Relaxed point defects in SnCu2SSe2 (Cc)

Each is one defect in a periodic cell, named by the atoms that it adds and removes. Nearby atoms may have rearranged, and its site needn't be the most stable one. Unless it was free, the lattice is the bulk crystal's, which may come from another functional.

One S vacancy (Cu16S7Se16Sn8, charge -2), loosely relaxed in r2SCAN:
47
Lattice="-5.7449 -5.955 6.5101 5.7449 -5.955 -6.5101 7.9861 -5.955 6.4667" pbc="T T T"
Cu 7.999 -8.705 -3.345
Sn 4.526 -6.948 -3.232
Se 3.379 -9.156 -2.558
S 6.848 -7.015 -2.368
Se 3.289 -4.847 -2.368
Cu 3.806 -8.722 -0.324
Cu 6.715 -6.713 -0.1
Sn 6.974 -10.801 -0.045
Cu 10.218 -9.136 -0.002
Sn 0.726 -10.711 0.437
Sn 3.237 -4.808 0.519
Se 2.01 -7.68 0.668
S 9.224 -10.961 0.829
Se 2.123 -2.318 0.804
Se 5.774 -8.74 0.856
S 5.83 -4.926 0.91
Cu -1.162 -5.055 2.96
Cu 9.021 -11.034 3.12
Cu -1.3 -8.929 3.169
Sn 2.342 -7.211 3.19
Cu 5.611 -5.107 3.176
Cu 9.014 -14.828 3.255
Sn 5.757 -13.041 3.312
Cu 5.667 -8.76 3.296
Cu 2.107 -11.067 3.766
S -2.154 -6.902 3.828
Se 1.147 -4.882 3.802
Se 4.465 -10.784 3.911
S 8.083 -12.907 4.015
Se 4.444 -15.079 4.07
Se 7.935 -9.077 4.06
S 4.62 -6.938 4.082
Se 0.937 -9.11 4.168
Cu -2.091 -7.212 5.974
Cu 7.737 -12.913 6.299
Cu 4.438 -6.805 6.368
Cu 7.9 -8.906 6.512
Sn 4.682 -10.816 6.595
Cu 1.132 -9.106 6.579
Se 6.731 -14.895 7.235
Se 3.356 -13.022 7.167
S 7.053 -10.903 7.163
Se -0.035 -7.058 7.162
Se 6.744 -6.861 7.182
Se 3.39 -8.76 7.332
Sn 3.42 -12.92 9.821
Se 2.184 -10.815 10.654

One Se vacancy (Cu16S8Se15Sn8, charge -2), loosely relaxed in r2SCAN:
47
Lattice="-5.7449 -5.955 6.5101 5.7449 -5.955 -6.5101 7.9861 -5.955 6.4667" pbc="T T T"
Cu 7.961 -8.835 -3.276
Sn 4.671 -6.933 -3.096
Se 3.394 -4.757 -2.585
Se 3.38 -9.061 -2.429
S 7.019 -6.938 -2.428
Cu 6.709 -6.718 -0.165
Cu 3.675 -9.466 -0.134
Sn 6.963 -10.832 -0.035
Cu 10.304 -9.029 -0.011
Sn 0.094 -10.786 0.14
Cu 0.037 -3.064 0.051
Sn 3.199 -5.252 0.204
S 9.27 -10.882 0.806
Se 5.713 -8.737 0.808
Se 2.293 -2.826 0.818
S 2.419 -10.97 0.878
S 5.7 -4.982 0.858
Sn 2.469 -7.322 2.804
Cu 9.07 -10.992 3.083
Cu 5.517 -5.165 3.117
Cu -1.206 -5.05 3.143
Cu 2.126 -10.957 3.164
Cu 9.072 -14.757 3.276
Cu -1.116 -8.737 3.314
Cu 5.664 -8.72 3.25
Sn 5.76 -13.001 3.361
Se 1.149 -4.972 3.891
S 8.136 -12.84 4.024
Se 4.502 -10.742 3.96
Se 4.492 -15.084 4.085
Se 7.936 -9.093 4.074
S -2.154 -6.889 4.081
Se 1.077 -9.066 4.206
S 4.613 -6.947 4.154
Cu 7.522 -12.703 6.164
Cu -2.377 -6.862 6.359
Cu 4.416 -6.808 6.415
Sn 4.62 -10.764 6.607
Cu 1.012 -9.127 6.597
Se 3.334 -13.004 7.216
Se -0.071 -7.079 7.236
Se 6.774 -7.047 7.226
Se 6.833 -14.631 7.333
S 6.982 -10.874 7.311
Se 3.312 -8.739 7.369
Sn 3.492 -12.991 9.873
Se 2.146 -10.791 10.48

One Cu vacancy (Cu15S8Se16Sn8, charge -1), loosely relaxed in r2SCAN:
47
Lattice="-5.7449 -5.955 6.5101 5.7449 -5.955 -6.5101 7.9861 -5.955 6.4667" pbc="T T T"
Cu 8 -8.795 -3.247
Sn 4.657 -7.068 -3.147
Se 3.392 -4.836 -2.537
Se 3.378 -9.128 -2.384
S 6.991 -6.934 -2.437
Cu 6.742 -6.821 -0.152
Cu 10.353 -9.039 0.031
Sn 6.959 -10.808 0.088
Sn 0.031 -10.736 0.147
Cu 3.368 -9.031 0.069
Sn 3.491 -4.887 0.113
Se 2.173 -7.05 0.734
S 2.379 -10.933 0.816
S 9.305 -10.897 0.777
Se 5.657 -8.752 0.828
S 5.829 -4.979 0.814
Se 2.213 -2.806 0.833
Cu 9.022 -11.075 3.044
Cu 2.145 -11.046 3.093
Cu -1.295 -5.092 3.097
Cu 5.58 -5.086 3.093
Cu 9.109 -14.737 3.235
Cu -1.196 -8.79 3.219
Sn 5.845 -13.024 3.342
Cu 5.698 -8.804 3.26
Sn 2.375 -7.071 3.332
Se 4.499 -10.819 3.943
S 8.125 -12.884 4.018
Se 1.069 -4.854 3.961
Se 4.511 -15.059 4.084
Se 7.949 -9.153 4.077
Se 1.066 -9.118 4.09
S -2.195 -6.938 4.091
S 4.699 -6.939 4.071
Cu -2.456 -6.825 6.366
Cu 4.445 -6.817 6.357
Cu 1.08 -9.074 6.523
Cu 7.916 -9.13 6.521
Sn 4.663 -10.803 6.597
Se 3.333 -13.012 7.211
Se -0.109 -7.066 7.2
Se 6.783 -7.072 7.189
Se 6.847 -14.585 7.283
S 6.938 -10.995 7.309
Se 3.343 -8.753 7.317
Sn 3.454 -13.017 9.862
Se 2.181 -10.789 10.465

One Sn vacancy (Cu16S8Se16Sn7, charge -4), loosely relaxed in r2SCAN:
47
Lattice="-5.7449 -5.955 6.5101 5.7449 -5.955 -6.5101 7.9861 -5.955 6.4667" pbc="T T T"
Sn 4.609 -7.081 -3.362
Cu 7.949 -8.755 -3.301
Se 3.414 -4.838 -2.535
Se 3.383 -9.112 -2.395
S 6.9 -6.932 -2.432
Cu 6.743 -6.799 -0.138
Cu 10.359 -9.018 0.033
Sn 6.988 -10.83 0.134
Cu 3.405 -9.199 0.063
Sn 3.434 -4.876 0.113
Se 2.227 -7.179 0.728
S 9.334 -10.908 0.788
Se 5.695 -8.755 0.838
S 5.804 -4.979 0.838
Se 2.233 -2.707 0.777
S 2.359 -10.954 0.859
Cu 2.087 -11.061 3.05
Cu -1.259 -8.753 3.05
Cu 9.044 -11.019 3.071
Cu -1.299 -5.09 3.086
Cu 5.698 -5.089 3.149
Cu 9.033 -14.865 3.289
Cu 5.669 -8.841 3.29
Sn 2.365 -7.115 3.349
Sn 5.814 -13.024 3.394
Se 4.432 -10.826 3.976
S -2.229 -6.949 4.038
Se 1.097 -4.855 3.98
Se 4.459 -15.073 4.057
S 8.168 -12.881 4.062
Se 0.998 -9.127 4.088
Se 7.956 -9.083 4.076
S 4.689 -6.937 4.085
Cu -2.444 -6.677 6.312
Cu 7.788 -12.935 6.357
Cu 4.581 -6.845 6.421
Cu 1.079 -9.078 6.514
Sn 4.702 -10.788 6.625
Cu 7.876 -8.948 6.551
Se 6.889 -6.832 7.136
Se 6.868 -14.945 7.187
Se 3.341 -12.999 7.188
Se -0.095 -7.093 7.236
S 7.056 -10.945 7.297
Se 3.347 -8.74 7.346
Sn 3.355 -12.843 9.88
Se 2.14 -10.807 10.686

One Sn vacancy (Cu16S8Se16Sn7, charge -3, atomic moments summing to 0.9 μB), loosely relaxed in r2SCAN:
47
Lattice="-5.7449 -5.955 6.5101 5.7449 -5.955 -6.5101 7.9861 -5.955 6.4667" pbc="T T T"
Sn 4.616 -7.078 -3.366
Cu 7.965 -8.755 -3.271
Se 3.403 -4.84 -2.539
Se 3.375 -9.108 -2.4
S 6.906 -6.925 -2.431
Cu 6.747 -6.804 -0.136
Sn 6.974 -10.826 0.118
Cu 3.421 -9.224 0.058
Cu 10.372 -9.038 0.071
Sn 3.446 -4.87 0.106
Se 2.221 -7.171 0.707
S 2.343 -10.953 0.85
S 9.314 -10.923 0.788
Se 5.684 -8.749 0.835
S 5.81 -4.977 0.835
Se 2.24 -2.719 0.804
Cu 2.115 -11.058 3.056
Cu 9.045 -11.025 3.077
Cu -1.243 -8.751 3.062
Cu -1.298 -5.09 3.089
Cu 5.692 -5.084 3.143
Cu 9.036 -14.858 3.289
Cu 5.691 -8.805 3.284
Sn 2.355 -7.107 3.345
Sn 5.791 -13.026 3.369
Se 4.454 -10.804 3.962
S -2.238 -6.947 4.04
Se 1.082 -4.852 3.968
Se 4.475 -15.083 4.093
S 8.131 -12.884 4.053
Se 0.996 -9.135 4.074
Se 7.958 -9.087 4.082
S 4.676 -6.928 4.082
Cu -2.448 -6.685 6.326
Cu 7.795 -12.933 6.364
Cu 4.58 -6.853 6.419
Cu 1.095 -9.085 6.505
Sn 4.68 -10.799 6.623
Cu 7.902 -8.954 6.555
Se 6.888 -6.84 7.13
Se 6.886 -14.942 7.194
Se 3.341 -13.005 7.209
Se -0.096 -7.091 7.215
S 7.026 -10.937 7.288
Se 3.346 -8.742 7.345
Sn 3.352 -12.839 9.892
Se 2.138 -10.799 10.672

One interstitial S atom (Cu16S9Se16Sn8, charge -2), loosely relaxed in r2SCAN:
49
Lattice="-5.7449 -5.955 6.5101 5.7449 -5.955 -6.5101 7.9861 -5.955 6.4667" pbc="T T T"
Sn 4.528 -6.976 -3.065
Cu 8.204 -8.673 -2.821
Se 3.272 -4.831 -2.455
Se 3.364 -9.147 -2.435
S 6.891 -6.864 -2.341
Se 1.564 -2.007 -0.267
Sn 7.083 -10.605 -0.047
Cu 3.424 -8.979 -0.035
Cu 6.788 -6.7 -0.041
Sn 0.291 -11.125 0.168
Cu 10.49 -9.104 0.41
Sn 3.448 -4.392 0.428
Se 2.243 -7.03 0.669
S 2.648 -10.851 0.847
Se 5.656 -8.658 0.761
S 9.307 -10.935 0.902
Cu -1.163 -4.994 3.016
Cu 2.153 -11.117 3.053
Cu 5.43 -8.856 3.144
Sn 5.64 -13.175 3.161
Cu 8.94 -11.147 3.15
Sn 2.269 -7.103 3.223
Cu 5.591 -5.089 3.217
Cu 9.044 -14.881 3.278
Cu -1.203 -8.889 3.295
Se 1.169 -4.719 3.819
Se 7.656 -9.256 3.865
S 7.998 -13.017 3.996
Se 4.459 -10.913 3.998
S -1.936 -6.852 3.989
Se 1.087 -9.191 4.065
S 4.564 -6.971 4.059
Se 4.656 -15.189 4.523
Cu 7.935 -12.91 6.267
Cu 7.483 -9.089 6.261
Cu 4.292 -6.826 6.334
Cu 1.244 -9.221 6.444
Cu -2.017 -6.83 6.393
Sn 4.657 -10.936 6.619
Se 0.364 -6.955 6.933
S 7.018 -11.041 7.222
Se 7.052 -14.894 7.345
Se 6.519 -7.071 7.288
Se 3.393 -13.088 7.393
Se 3.428 -8.846 7.359
S 0.177 -10.861 7.478
S -2.139 -7.977 8.402
Sn 3.597 -13.198 10.155
Se 2.22 -10.96 10.514

One interstitial S atom (Cu16S9Se16Sn8, charge -3, atomic moments summing to 0.8 μB), relaxed in r2SCAN:
49
Lattice="-5.7449 -5.955 6.5101 5.7449 -5.955 -6.5101 7.9861 -5.955 6.4667" pbc="T T T"
Sn 4.536 -7.002 -3.092
Cu 8.232 -8.672 -2.847
Se 3.266 -4.855 -2.461
Se 3.379 -9.164 -2.435
S 6.915 -6.857 -2.373
Se 1.471 -1.859 -0.173
Sn 7.093 -10.58 -0.064
Cu 6.799 -6.641 -0.074
Cu 3.444 -8.903 -0.045
Sn 0.329 -11.189 0.179
Cu 10.503 -9.105 0.45
Sn 3.429 -4.312 0.402
Se 2.263 -6.96 0.649
Se 5.678 -8.615 0.74
S 2.686 -10.785 0.829
S 9.292 -10.935 0.91
Cu 2.194 -11.111 3.028
Cu -1.167 -5.05 3.023
Cu 5.439 -8.856 3.131
Sn 5.654 -13.241 3.176
Cu 8.95 -11.207 3.165
Sn 2.258 -7.093 3.21
Cu 5.583 -5.083 3.232
Cu 9.061 -14.925 3.28
Cu -1.21 -8.892 3.293
Se 7.667 -9.296 3.849
Se 1.165 -4.715 3.794
S 8.017 -13.067 4.011
Se 4.494 -10.944 3.988
S 4.553 -6.987 4.046
S -1.961 -6.884 4.021
Se 1.095 -9.204 4.063
Se 4.669 -15.197 4.578
Cu 7.933 -12.926 6.285
Cu 7.463 -9.081 6.266
Cu 4.204 -6.837 6.304
Cu 1.223 -9.227 6.434
Cu -1.988 -6.766 6.416
Sn 4.651 -10.973 6.61
Se 0.412 -6.921 6.925
S 7.013 -11.047 7.225
Se 6.415 -7.073 7.28
Se 7.073 -14.923 7.362
Se 3.391 -13.087 7.402
Se 3.402 -8.879 7.357
S 0.12 -10.845 7.478
S -2.084 -7.97 8.386
Sn 3.57 -13.217 10.19
Se 2.207 -10.978 10.531

One interstitial Se atom (Cu16S8Se17Sn8, charge -2), loosely relaxed in r2SCAN:
49
Lattice="-5.7449 -5.955 6.5101 5.7449 -5.955 -6.5101 7.9861 -5.955 6.4667" pbc="T T T"
Sn 4.674 -7.099 -3.398
Cu 7.921 -8.788 -3.299
Se 3.384 -4.882 -2.661
Se 3.376 -9.06 -2.401
S 6.971 -6.93 -2.449
Sn 0.606 -9.603 -0.561
Cu 6.843 -6.774 -0.163
Cu 10.069 -8.958 -0.022
Sn 3.446 -4.966 -0.03
Cu 3.415 -9.134 0.057
Sn 6.886 -10.816 0.171
Se 0.891 -12.006 0.465
S 9.236 -10.91 0.758
Se 5.692 -8.686 0.835
Se 2.191 -7.088 0.818
S 5.718 -5.062 0.801
Se 2.25 -2.92 0.786
S 3.076 -11.126 1.019
Cu 9.042 -11.043 3.026
Cu 9.124 -14.679 3.091
Cu 5.359 -5.101 3.055
Cu 2.348 -11.121 3.192
Cu -1.224 -8.782 3.226
Cu -1.317 -5.097 3.242
Cu 5.697 -8.805 3.257
Sn 5.803 -13.059 3.383
Sn 2.279 -7.081 3.437
Se 1.032 -9.234 3.998
S 4.627 -6.966 4.024
Se 1.036 -4.821 4.03
Se 4.402 -15.065 4.081
S 8.141 -12.837 4.068
Se 4.613 -10.83 4.097
Se 7.934 -9.154 4.084
S -2.139 -6.974 4.191
Cu 4.273 -6.801 6.26
Cu 7.782 -12.853 6.367
Cu 1.152 -9.383 6.396
Cu -1.979 -7.06 6.441
Cu 7.895 -9.247 6.48
Sn 4.661 -10.961 6.738
Se 6.494 -7.302 7.047
Se 3.338 -8.823 7.193
Se 6.555 -14.761 7.324
Se 0.217 -7.287 7.27
Se 3.269 -13 7.441
S 6.981 -11.032 7.45
Se 1.936 -10.679 10.071
Sn 3.367 -12.816 10.521

One interstitial Cu atom (Cu17S8Se16Sn8, charge +1), loosely relaxed in r2SCAN:
49
Lattice="-5.7449 -5.955 6.5101 5.7449 -5.955 -6.5101 7.9861 -5.955 6.4667" pbc="T T T"
Cu 7.984 -8.924 -3.182
Sn 4.646 -7.07 -3.166
Se 3.38 -4.854 -2.554
Se 3.375 -9.138 -2.419
S 6.999 -6.933 -2.437
Cu 6.834 -6.835 -0.111
Cu 10.283 -9.103 -0.042
Cu 3.452 -9.033 -0.004
Sn 0.037 -10.797 0.09
Sn 6.953 -10.804 0.098
Sn 3.592 -4.921 0.074
Se 2.21 -7.083 0.692
S 2.396 -10.878 0.831
S 9.289 -10.939 0.798
Se 5.677 -8.729 0.818
Se 2.169 -2.895 0.767
Cu 2.537 -12.816 2.078
Cu 9.031 -11.074 3.063
Cu -1.312 -5.094 3.087
Cu 5.621 -5.133 3.068
Cu 9.109 -14.737 3.244
Cu -1.246 -8.801 3.232
Cu 5.701 -8.758 3.237
Cu 2.173 -10.835 3.335
Sn 2.37 -7.048 3.336
Sn 5.778 -13.018 3.374
Se 4.53 -10.752 3.97
Se 7.937 -9.152 4.045
S -2.213 -6.931 4.045
Se 1.018 -4.889 3.975
Se 4.515 -15.126 4.051
S 8.118 -12.886 4.056
Se 0.984 -9.013 4.149
S 4.692 -6.932 4.064
Cu 7.86 -12.773 6.323
Cu -2.424 -6.823 6.276
Cu 4.437 -6.817 6.33
Cu 7.864 -9.092 6.447
Sn 4.615 -10.788 6.615
Cu 1.107 -9.04 6.571
Se 3.385 -13.048 7.185
Se -0.117 -7.061 7.232
Se 6.773 -7.082 7.174
Se 6.769 -14.683 7.298
S 6.945 -10.952 7.299
S 0.166 -10.944 7.318
Se 3.352 -8.713 7.338
Sn 3.444 -13.024 9.823
Se 2.195 -10.79 10.439

One interstitial Sn atom (Cu16S8Se16Sn9, charge +2), loosely relaxed in r2SCAN:
49
Lattice="-5.7449 -5.955 6.5101 5.7449 -5.955 -6.5101 7.9861 -5.955 6.4667" pbc="T T T"
Sn 4.616 -7.129 -3.197
Se 3.458 -4.884 -2.603
Se 3.387 -9.186 -2.415
S 6.89 -6.871 -2.248
Cu 8.091 -8.833 -2.129
Sn 0.01 -10.822 0.049
Cu 10.218 -9.105 -0.016
Cu 3.418 -9.017 -0.015
Cu 6.755 -6.835 0.046
Sn 3.6 -4.975 0.025
Sn 6.965 -10.777 0.127
Se 2.121 -2.892 0.225
S 2.374 -10.871 0.746
Se 2.218 -7.08 0.73
S 9.293 -10.968 0.824
Se 5.62 -8.751 0.865
Sn 3.046 -13.401 2.225
Cu -1.256 -5.045 3.023
Cu 9.116 -11.072 3.078
Cu 2.14 -11.012 3.09
Cu 5.68 -5.236 3.061
Cu 9.151 -14.792 3.212
Cu -1.151 -8.836 3.196
Cu 5.629 -8.799 3.273
Sn 5.959 -12.982 3.438
Sn 2.396 -7.06 3.364
Se 7.906 -9.174 3.928
S -2.095 -6.926 3.924
Se 4.539 -10.8 3.998
Se 1.082 -4.854 3.989
Se 4.7 -15.19 4.115
S 8.282 -12.911 4.078
Se 1.072 -9.11 4.077
S 4.703 -6.944 4.108
Cu -2.387 -6.648 6.123
Cu 7.886 -12.812 6.314
Cu 7.74 -9.141 6.304
Cu 4.449 -6.828 6.37
Cu 1.135 -9.063 6.479
Sn 4.627 -10.806 6.621
Se 3.362 -13.04 7.208
Se 0.01 -7.072 7.23
Se 6.784 -7.126 7.154
Se 6.763 -14.706 7.272
S 6.967 -10.984 7.253
S 0.144 -10.879 7.349
Se 3.353 -8.737 7.328
Sn 3.521 -13.07 9.826
Se 2.239 -10.839 10.403

S in place of one Cu atom (Cu15S9Se16Sn8, charge +1), loosely relaxed in r2SCAN:
48
Lattice="-5.7449 -5.955 6.5101 5.7449 -5.955 -6.5101 7.9861 -5.955 6.4667" pbc="T T T"
Cu 7.968 -8.766 -3.197
Sn 4.627 -7.058 -3.185
Se 3.352 -4.866 -2.518
S 6.946 -6.907 -2.448
Se 3.356 -9.091 -2.333
S 0.687 -3.536 -0.276
Cu 6.749 -6.832 -0.183
Cu 10.268 -9.075 -0.064
Sn 6.918 -10.755 0.063
Cu 3.361 -9.018 0.098
Sn 3.611 -4.963 0.097
Sn 0.02 -10.827 0.156
S 9.254 -10.928 0.731
Se 2.148 -7.042 0.751
S 2.361 -10.892 0.863
Se 5.641 -8.709 0.876
Se 2.507 -2.722 0.855
Cu 9.028 -11.168 2.961
Cu 2.11 -11.017 3.126
Cu 5.582 -5.106 3.076
Cu -1.391 -5.081 3.193
Cu 9.096 -14.729 3.28
Sn 5.759 -12.973 3.34
Cu -1.22 -8.836 3.277
Cu 5.69 -8.785 3.286
Sn 2.333 -7.058 3.385
Se 8.003 -9.185 3.878
Se 1.013 -4.825 3.937
Se 4.48 -15.075 4.022
Se 4.458 -10.773 3.963
S 8.084 -12.88 4.075
Se 1.029 -9.11 4.111
S -2.196 -6.976 4.112
S 4.677 -6.922 4.069
Cu 7.776 -12.801 6.329
Cu 4.416 -6.821 6.336
Cu -2.371 -6.65 6.346
Cu 1.097 -9.065 6.526
Sn 4.536 -10.787 6.598
Se 3.313 -13.061 7.187
Se -0.077 -7.041 7.199
Se 6.693 -7.019 7.218
Se 6.739 -14.716 7.327
S 0.177 -10.944 7.338
S 6.773 -11.086 7.412
Se 3.315 -8.703 7.363
Sn 3.482 -12.912 9.809
Se 2.151 -10.757 10.479

Se in place of one Cu atom (Cu15S8Se17Sn8, charge +1), loosely relaxed in r2SCAN:
48
Lattice="-5.7449 -5.955 6.5101 5.7449 -5.955 -6.5101 7.9861 -5.955 6.4667" pbc="T T T"
Cu 8.007 -8.789 -3.229
Sn 4.691 -7.039 -3.127
Se 3.388 -4.84 -2.499
S 7.018 -6.93 -2.425
Se 3.431 -9.12 -2.344
Cu 6.751 -6.813 -0.155
Cu 10.28 -9.123 0.018
Sn 6.91 -10.855 0.099
Sn 0.11 -10.797 0.089
Cu 3.473 -9.075 0.102
Cu -0.048 -3.128 0.078
Sn 3.522 -4.865 0.157
S 9.258 -10.954 0.777
S 2.424 -10.923 0.825
Se 5.712 -8.75 0.844
Se 2.33 -7.084 0.798
S 5.863 -4.967 0.816
Se 2.214 -2.81 0.867
Cu 9.058 -10.974 3.036
Cu 2.149 -11.054 3.081
Cu 5.578 -5.087 3.076
Cu 5.709 -8.792 3.26
Cu -1.231 -5.098 3.278
Sn 5.755 -13.01 3.378
Cu -1.14 -8.804 3.418
Sn 2.442 -7.055 3.385
S 8.223 -12.98 3.559
Se 4.475 -10.759 3.907
Se 1.111 -4.862 3.982
Se 4.5 -15.104 4.109
Se 1.118 -9.113 4.088
Se 7.944 -9.146 4.11
S -2.199 -6.95 4.125
S 4.756 -6.93 4.105
Se 7.36 -12.631 5.851
Cu -2.473 -6.842 6.39
Cu 4.458 -6.835 6.369
Sn 4.524 -10.802 6.538
Cu 1.021 -9.032 6.496
Se 3.324 -13.052 7.202
Se -0.173 -7.068 7.209
Se 6.778 -7.037 7.206
Se 3.291 -8.73 7.266
Se 6.708 -14.727 7.431
S 6.809 -10.779 7.485
Cu 3.515 -8.952 9.642
Sn 3.473 -13.038 9.843
Se 2.185 -10.802 10.43

Cu in place of one Se atom (Cu17S8Se15Sn8, charge +1), loosely relaxed in r2SCAN:
48
Lattice="-5.7449 -5.955 6.5101 5.7449 -5.955 -6.5101 7.9861 -5.955 6.4667" pbc="T T T"
Sn 4.622 -7.047 -3.054
Cu 8.007 -8.809 -3.038
S 7.008 -6.924 -2.497
Se 3.348 -4.845 -2.494
Se 3.363 -9.151 -2.388
Cu 6.69 -6.797 -0.191
Cu 10.278 -9.109 -0.06
Cu 3.471 -9.109 0.024
Sn 0.064 -10.816 0.086
Sn 6.968 -10.825 0.073
Sn 3.329 -4.55 0.209
Se 2.271 -7.009 0.673
S 5.749 -4.961 0.731
S 9.309 -10.973 0.779
Se 5.701 -8.75 0.833
S 2.385 -10.973 0.871
Cu 2.075 -2.435 0.957
Cu 9.063 -11.11 3.046
Cu 5.612 -5.152 2.995
Cu 9.108 -14.75 3.242
Cu 2.172 -10.995 3.15
Cu -1.3 -5.116 3.154
Sn 5.778 -13.019 3.33
Cu -1.197 -8.862 3.251
Cu 5.713 -8.815 3.263
Sn 2.39 -7.094 3.271
Se 1.07 -4.879 3.924
Se 4.517 -15.138 4.003
Se 4.509 -10.798 3.96
S 4.71 -6.951 4.046
S 8.102 -12.901 4.053
Se 7.989 -9.176 4.067
Se 1.056 -9.098 4.075
S -2.197 -7.001 4.052
Cu -2.296 -6.582 6.239
Cu 7.905 -12.81 6.348
Cu 4.48 -6.865 6.319
Cu 7.837 -9.123 6.427
Cu 1.126 -9.127 6.51
Sn 4.631 -10.817 6.6
Se 3.33 -13.042 7.165
Se -0.087 -7.12 7.181
Se 6.852 -7.132 7.244
Se 6.766 -14.722 7.298
S 6.98 -10.981 7.34
Se 3.36 -8.748 7.328
Sn 3.445 -13.021 9.805
Se 2.18 -10.806 10.428

Cu in place of one Se atom (Cu17S8Se15Sn8, charge -1), loosely relaxed in r2SCAN:
48
Lattice="-5.7449 -5.955 6.5101 5.7449 -5.955 -6.5101 7.9861 -5.955 6.4667" pbc="T T T"
Cu 7.981 -8.849 -3.252
Sn 4.667 -6.93 -3.105
Se 3.42 -4.69 -2.662
S 7.006 -6.981 -2.412
Se 3.328 -9.007 -2.33
Cu 6.708 -6.735 -0.152
Sn 6.983 -10.846 -0.021
Cu 3.571 -9.353 -0.003
Cu 10.307 -9.011 -0.006
Sn 3.233 -5.059 0.037
Sn 0.08 -10.785 0.131
Cu 0.016 -3.055 0.056
Cu 2.184 -7.324 0.416
S 9.294 -10.879 0.8
Se 5.72 -8.755 0.814
S 5.658 -4.999 0.832
Se 2.272 -2.796 0.837
S 2.397 -11.015 0.891
Sn 2.382 -7.383 2.955
Cu 9.074 -10.99 3.077
Cu 5.514 -5.158 3.105
Cu 9.062 -14.752 3.244
Cu 2.15 -11.026 3.177
Cu 5.682 -8.729 3.25
Cu -1.209 -4.991 3.201
Cu -1.077 -8.665 3.252
Sn 5.798 -13.001 3.381
Se 1.161 -4.987 3.891
Se 4.523 -10.758 3.976
Se 4.514 -15.077 4.093
S 8.177 -12.829 4.056
Se 7.941 -9.09 4.084
S 4.578 -6.96 4.094
S -2.15 -6.859 4.096
Se 1.058 -9.157 4.233
Cu 7.757 -12.644 6.254
Cu -2.36 -6.867 6.361
Cu 4.41 -6.801 6.367
Sn 4.622 -10.768 6.616
Cu 1.016 -9.138 6.635
Se 3.326 -13 7.22
Se -0.061 -7.077 7.25
Se 6.747 -7.041 7.218
Se 6.869 -14.579 7.301
S 6.977 -10.851 7.359
Se 3.313 -8.735 7.358
Sn 3.495 -12.985 9.877
Se 2.135 -10.793 10.469

Cu in place of one Se atom (Cu17S8Se15Sn8, charge -3), loosely relaxed in r2SCAN:
48
Lattice="-5.7449 -5.955 6.5101 5.7449 -5.955 -6.5101 7.9861 -5.955 6.4667" pbc="T T T"
Cu 7.974 -8.854 -3.207
Sn 4.607 -6.955 -3.108
Se 3.423 -4.678 -2.656
S 6.942 -6.984 -2.426
Se 3.256 -9.014 -2.298
Cu 6.686 -6.757 -0.155
Sn 7.087 -10.834 0.047
Cu 3.529 -9.344 0.047
Cu 10.29 -8.962 0.042
Sn -0.015 -10.801 0.101
Sn 3.241 -5.043 0.06
Cu 0.127 -3.02 0.118
Cu 2.159 -7.302 0.423
S 2.31 -11.016 0.836
S 9.396 -10.908 0.838
Se 5.706 -8.777 0.806
S 5.658 -4.997 0.816
Se 2.4 -2.722 0.869
S -0.358 -4.926 1.204
Sn 2.359 -7.327 2.966
Cu 2.004 -11.04 3.115
Cu 9.06 -10.986 3.1
Cu 5.48 -5.145 3.092
Cu 8.992 -14.745 3.212
Cu -1.108 -8.638 3.218
Sn 5.677 -12.909 3.293
Cu 5.628 -8.759 3.254
Cu -1.256 -4.974 3.3
Se 4.35 -10.759 3.717
S 8.068 -12.827 4.014
Se 1.163 -4.978 4
Se 4.519 -15.034 4.112
Se 7.896 -9.098 4.141
S 4.561 -6.952 4.105
S -2.239 -6.864 4.062
Se 1.021 -9.135 4.214
Cu 7.765 -12.548 6.219
Cu -2.323 -6.797 6.326
Cu 4.355 -6.932 6.398
Sn 5.067 -10.869 6.527
Cu 1.082 -9.177 6.633
Se 3.26 -12.979 7.244
Se -0.004 -7.082 7.178
Se 6.713 -7.113 7.217
Se 6.883 -14.535 7.257
Se 3.378 -8.916 7.345
Sn 3.405 -12.997 9.789
Se 2.087 -10.801 10.444

Cu in place of one Sn atom (Cu17S8Se16Sn7, charge -3), loosely relaxed in r2SCAN:
48
Lattice="-5.7449 -5.955 6.5101 5.7449 -5.955 -6.5101 7.9861 -5.955 6.4667" pbc="T T T"
Cu 7.964 -8.754 -3.27
Sn 4.63 -7.066 -3.326
Se 3.393 -4.837 -2.541
Se 3.377 -9.116 -2.404
S 6.929 -6.917 -2.431
Cu 6.747 -6.811 -0.137
Cu 3.368 -9.153 0.041
Cu 10.358 -9.075 0.01
Cu 0.156 -10.832 0.122
Sn 6.952 -10.817 0.121
Sn 3.466 -4.861 0.109
Se 2.215 -7.139 0.721
S 2.295 -10.935 0.818
S 9.299 -10.919 0.787
Se 5.655 -8.749 0.828
S 5.824 -4.984 0.842
Se 2.23 -2.734 0.808
Cu 2.102 -11.054 3.048
Cu 9.027 -11.031 3.07
Cu -1.225 -8.763 3.145
Cu -1.295 -5.093 3.086
Cu 5.68 -5.094 3.145
Cu 9.067 -14.821 3.264
Cu 5.682 -8.803 3.266
Sn 5.799 -13.017 3.389
Sn 2.357 -7.098 3.359
Se 4.463 -10.799 3.969
Se 1.082 -4.842 3.974
Se 4.479 -15.079 4.062
S 8.147 -12.888 4.052
Se 1.02 -9.133 4.103
Se 7.955 -9.091 4.064
S -2.213 -6.939 4.067
S 4.687 -6.925 4.077
Cu 7.817 -12.882 6.34
Cu -2.468 -6.721 6.346
Cu 4.53 -6.817 6.39
Cu 1.075 -9.075 6.533
Cu 7.931 -8.995 6.519
Sn 4.66 -10.797 6.623
Se 6.854 -6.903 7.122
Se 6.853 -14.865 7.246
Se 3.349 -13.04 7.171
Se -0.113 -7.083 7.242
S 7.01 -10.939 7.285
Se 3.344 -8.729 7.331
Sn 3.396 -12.881 9.858
Se 2.173 -10.799 10.625
